Relaxed structures from a DFT study of an adlayer of atomic C on Co/Si-terminated CoSi(100)

They can include metastable forms and reference structures, such as a clean host or a free molecule. Learned potentials proposed many of the starting structures, and made any amorphous part.

A slab (12 C, 48 Co and 48 Si atoms), relaxed in rev-vdW-DF2 with the first 48 atoms held:
108
Lattice="12.4992 0 0 -3.1248 9.3744 0 0 0 22.5" pbc="T T F"
Co 0 2.219 6
Co 6.25 2.219 6
Co 3.125 5.344 6
Co 9.374 5.344 6
Co 0 8.469 6
Co 6.25 8.469 6
Si 0.983 0 6.055
Si 7.232 0 6.055
Si 4.107 3.125 6.055
Si 10.357 3.125 6.055
Si 0.983 6.25 6.055
Si 7.232 6.25 6.055
Si 4.687 0.58 6.874
Si 10.937 0.58 6.874
Co 2.468 1.562 6.929
Co 8.718 1.562 6.929
Si 1.562 3.704 6.874
Si 7.812 3.704 6.874
Co -0.657 4.687 6.929
Co 5.593 4.687 6.929
Si -1.562 6.829 6.874
Si 4.687 6.829 6.874
Co 2.468 7.812 6.929
Co 8.718 7.812 6.929
Co 4.687 2.468 8.21
Co 10.937 2.468 8.21
Co 1.562 5.593 8.21
Co 7.812 5.593 8.21
Co -1.562 8.718 8.21
Co 4.687 8.718 8.21
Si 0.58 1.562 8.264
Si 6.829 1.562 8.264
Si 3.704 4.687 8.264
Si 9.954 4.687 8.264
Si 0.58 7.812 8.264
Si 6.829 7.812 8.264
Co 5.344 0 9.139
Co 11.594 0 9.139
Si 3.125 0.983 9.084
Si 9.374 0.983 9.084
Co 2.219 3.125 9.139
Co 8.469 3.125 9.139
Si 0 4.107 9.084
Si 6.25 4.107 9.084
Co -0.906 6.25 9.139
Co 5.344 6.25 9.139
Si 3.125 7.232 9.084
Si 9.374 7.232 9.084
Si 4.119 3.133 10.423
Si 10.369 3.133 10.424
Co 3.119 5.347 10.447
Co 9.368 5.347 10.446
Si 1.004 0.041 10.535
Si 7.253 0.041 10.534
Co 0.036 2.204 10.456
Co 6.286 2.204 10.456
Si 0.977 6.261 10.477
Si 7.226 6.262 10.478
Co -0.002 8.466 10.485
Co 6.247 8.466 10.485
Si 1.617 3.662 11.24
Si 7.866 3.663 11.24
Si 4.678 0.637 11.265
Si 10.927 0.638 11.266
Co -0.678 4.717 11.276
Co 5.572 4.717 11.277
Si -1.598 6.862 11.263
Si 4.653 6.862 11.263
Co 2.437 7.869 11.371
Co 8.686 7.869 11.37
Co 2.552 1.541 11.487
Co 8.801 1.542 11.487
Co 4.722 2.686 12.575
Co 10.97 2.686 12.576
Co 1.317 5.352 12.618
Co 7.567 5.354 12.619
Si 3.663 4.762 12.718
Si 9.912 4.763 12.718
Co -1.913 8.625 12.74
Co 4.337 8.626 12.738
Si 0.562 1.903 12.834
Si 6.812 1.902 12.834
Si 0.741 7.683 12.806
Si 6.991 7.684 12.808
C -0.485 4.364 13.159
C 5.764 4.365 13.16
C 3.496 1.501 13.418
C 9.744 1.502 13.42
Co -0.969 6.193 13.417
Co 5.28 6.194 13.417
C 2.667 7.906 13.427
C 8.914 7.907 13.427
Co 5.13 0.3 13.488
Co 11.38 0.302 13.49
Co 2.41 3.09 13.464
Co 8.659 3.091 13.464
C -0.562 7.973 14.068
C 5.687 7.974 14.068
C 0.593 0.621 14.198
C 6.842 0.621 14.197
C 2.27 4.928 14.297
C 8.519 4.929 14.298
Si 2.388 0.361 14.467
Si 8.636 0.361 14.468
Si 3.317 6.461 14.465
Si 9.567 6.462 14.464
Si 0.657 4.078 14.732
Si 6.906 4.079 14.734

A slab (48 Co and 48 Si atoms), relaxed in rev-vdW-DF2 with the first 48 atoms held:
96
Lattice="12.4992 0 0 -3.1248 9.3744 0 0 0 22.5" pbc="T T F"
Co 0 2.219 6
Co 6.25 2.219 6
Co 3.125 5.344 6
Co 9.374 5.344 6
Co 0 8.469 6
Co 6.25 8.469 6
Si 0.983 0 6.055
Si 7.232 0 6.055
Si 4.107 3.125 6.055
Si 10.357 3.125 6.055
Si 0.983 6.25 6.055
Si 7.232 6.25 6.055
Si 4.687 0.58 6.874
Si 10.937 0.58 6.874
Co 2.468 1.562 6.929
Co 8.718 1.562 6.929
Si 1.562 3.704 6.874
Si 7.812 3.704 6.874
Co -0.657 4.687 6.929
Co 5.593 4.687 6.929
Si -1.562 6.829 6.874
Si 4.687 6.829 6.874
Co 2.468 7.812 6.929
Co 8.718 7.812 6.929
Co 4.687 2.468 8.21
Co 10.937 2.468 8.21
Co 1.562 5.593 8.21
Co 7.812 5.593 8.21
Co -1.562 8.718 8.21
Co 4.687 8.718 8.21
Si 0.58 1.562 8.264
Si 6.829 1.562 8.264
Si 3.704 4.687 8.264
Si 9.954 4.687 8.264
Si 0.58 7.812 8.264
Si 6.829 7.812 8.264
Co 5.344 0 9.139
Co 11.594 0 9.139
Si 3.125 0.983 9.084
Si 9.374 0.983 9.084
Co 2.219 3.125 9.139
Co 8.469 3.125 9.139
Si 0 4.107 9.084
Si 6.25 4.107 9.084
Co -0.906 6.25 9.139
Co 5.344 6.25 9.139
Si 3.125 7.232 9.084
Si 9.374 7.232 9.084
Co 0.012 2.216 10.426
Co 6.262 2.216 10.426
Co 3.137 5.341 10.426
Co 9.387 5.341 10.426
Co 0.012 8.466 10.426
Co 6.262 8.466 10.426
Si 4.108 3.123 10.492
Si 10.358 3.123 10.492
Si 0.983 6.248 10.492
Si 7.233 6.248 10.492
Si -2.141 9.373 10.492
Si 4.108 9.373 10.492
Si 4.694 0.57 11.304
Si 10.944 0.57 11.304
Co 2.486 1.536 11.312
Co 8.735 1.537 11.312
Si 1.569 3.695 11.304
Si 7.819 3.695 11.304
Co -0.639 4.661 11.312
Co 5.611 4.661 11.312
Si -1.556 6.82 11.304
Si 4.694 6.82 11.304
Co 2.486 7.786 11.312
Co 8.735 7.786 11.312
Co 4.735 2.49 12.61
Co 10.985 2.491 12.61
Co 1.61 5.615 12.61
Co 7.86 5.615 12.61
Co -1.514 8.74 12.61
Co 4.735 8.74 12.61
Si 0.61 1.544 12.838
Si 6.859 1.544 12.838
Si 3.734 4.669 12.838
Si 9.984 4.669 12.838
Si 0.61 7.794 12.838
Si 6.859 7.794 12.838
Co 2.214 3.073 13.408
Co 8.463 3.073 13.408
Co -0.911 6.198 13.408
Co 5.339 6.198 13.408
Co 2.214 9.323 13.408
Co 8.464 9.323 13.408
Si 3.224 0.948 13.475
Si 9.474 0.948 13.475
Si 0.099 4.072 13.475
Si 6.349 4.072 13.475
Si 3.224 7.197 13.475
Si 9.474 7.197 13.475
